Relaxed surfaces of In5As3S3 (Cm)

Miller indices refer to the conventional cell with roughly a = 7.2 Å, b = 12.4 Å, c = 7.2 Å, beta = 109.5°. A slab's termination, or an adsorbate's site, needn't be the most stable one. Unless it was free, the lattice is the bulk crystal's, which may come from another functional.

A (010) slab (6 As, 10 In and 6 S atoms), relaxed in r2SCAN+rVV10:
22
Lattice="7.1126 0 0 -2.4952 6.8177 0 0 0 24.7571" pbc="T T F"
S 1.991 1.058 6.601
As 4.925 4.239 6.829
In 2.703 3.127 7.568
In -2.333 6.704 7.71
In -1.15 3.324 9.091
S 1.213 4.263 9.233
As 5.441 0.778 9.294
S 2.258 0.918 11.245
In 6.922 0.176 11.345
In 2.321 3.44 11.343
As 4.761 4.366 11.268
In 3.366 0.176 13.412
In -1.235 3.44 13.414
S 5.815 0.918 13.512
As 1.204 4.366 13.489
As 1.885 0.778 15.463
S 4.769 4.263 15.524
In 2.406 3.324 15.666
In 1.224 6.704 17.047
In -0.853 3.127 17.189
As 1.369 4.239 17.928
S 5.547 1.058 18.156

A (101) slab (15 As, 25 In and 15 S atoms), relaxed in r2SCAN+rVV10 with the first 11 atoms held:
55
Lattice="11.7809 0 0 0 12.4739 0 0 0 23.0286" pbc="T T F"
As 4.646 0 11.286
In 8.709 2.031 11.611
S 4.355 4.2 11.629
In 8.624 6.237 11.579
S 4.355 8.274 11.629
In 8.709 10.443 11.611
S 10.175 0 11.66
In 3.041 1.997 11.698
As 10.214 4.147 11.742
As 10.214 8.327 11.742
In 3.041 10.477 11.698
S 3.872 0 6.741
As 10.347 0 7.193
As 4.557 4.095 7.263
As 4.557 8.379 7.263
S 10.109 4.18 7.485
S 10.109 8.294 7.485
In 3.17 2.014 7.862
In 3.17 10.46 7.862
In 9.084 2.081 8.003
In 3.266 6.237 7.984
In 9.084 10.392 8.003
As 7.546 6.237 9.235
S 1.257 6.237 9.445
In 11.628 0 9.542
In 11.52 4.232 9.482
In 11.52 8.242 9.482
S 7.178 1.978 9.588
In 5.9 4.253 9.568
In 5.9 8.221 9.568
S 7.178 10.496 9.588
As 1.339 2.141 9.68
As 1.339 10.333 9.68
As 1.634 6.237 13.125
In 5.865 0 13.608
S 1.383 2.005 13.642
S 1.383 10.469 13.642
In 5.82 4.18 13.731
S 7.253 6.237 13.727
In 5.82 8.294 13.731
In 0.065 4.288 13.835
In 0.065 8.186 13.835
As 7.418 2.088 13.876
As 7.418 10.386 13.876
In 3.138 6.237 15.182
In 3.176 2.211 15.266
In 3.176 10.263 15.266
In 9.542 1.919 15.557
In 9.542 10.555 15.557
S 4.281 0 15.697
S 10.494 4.136 15.823
S 10.494 8.338 15.823
As 4.544 4.199 16.086
As 4.544 8.275 16.086
As 10.573 0 16.748

A (13-3) slab (15 As, 25 In and 15 S atoms), relaxed in r2SCAN+rVV10 with the first 11 atoms held:
55
Lattice="12.3365 0 0 -3.9155 11.7214 0 0 0 23.0242" pbc="T T F"
In 2.173 3.048 11.436
In -0.52 10.747 11.353
As 9.763 3.349 11.513
As 2.485 5.623 11.503
As 8.447 7.241 11.502
S 1.508 9.221 11.52
S 4.161 1.466 11.563
In 7.599 4.784 11.571
In 6.342 8.758 11.619
S 7.087 11.15 11.576
In 8.921 0.861 11.671
S 6.783 10.704 6.357
As 11.185 3.051 6.83
As 4.006 1.57 7.023
As 2.84 5.173 7.107
S 8.501 7.116 7.337
In 1.599 2.795 7.526
S 1.452 9.239 7.548
In 9.926 0.89 7.629
In 6.751 8.72 7.676
In -0.45 10.926 7.846
In 1.149 6.802 8.06
As 7.745 0.584 9.285
In 5.352 1.93 9.305
In -1.213 3.835 9.317
In -2.554 7.823 9.301
In 4.085 5.583 9.447
S 6.249 4.276 9.476
As 4.961 8.144 9.455
In 2.98 9.834 9.514
As -2.331 10.408 9.466
S -0.589 6.295 9.703
S 0.655 2.137 9.789
As 7.093 0.698 13.549
In 4.155 5.843 13.504
S -0.536 6.357 13.537
As 0.845 2.345 13.643
S 6.205 4.286 13.604
S 4.967 8.283 13.644
In 2.943 9.804 13.639
As -1.83 10.173 13.588
In -1.173 3.965 13.665
In 8.35 11.609 13.764
In 9.589 7.7 13.895
In 9.113 1.01 15.072
In 1.202 6.881 15.217
In 7.823 5.28 15.255
In 2.605 2.977 15.421
In -0.12 10.856 15.398
S 9.606 3.439 15.587
S 6.985 11.306 15.757
As 3.221 5.421 15.977
As 1.822 9.267 15.989
As 8.365 7.529 16.13
S 3.954 1.283 16.475
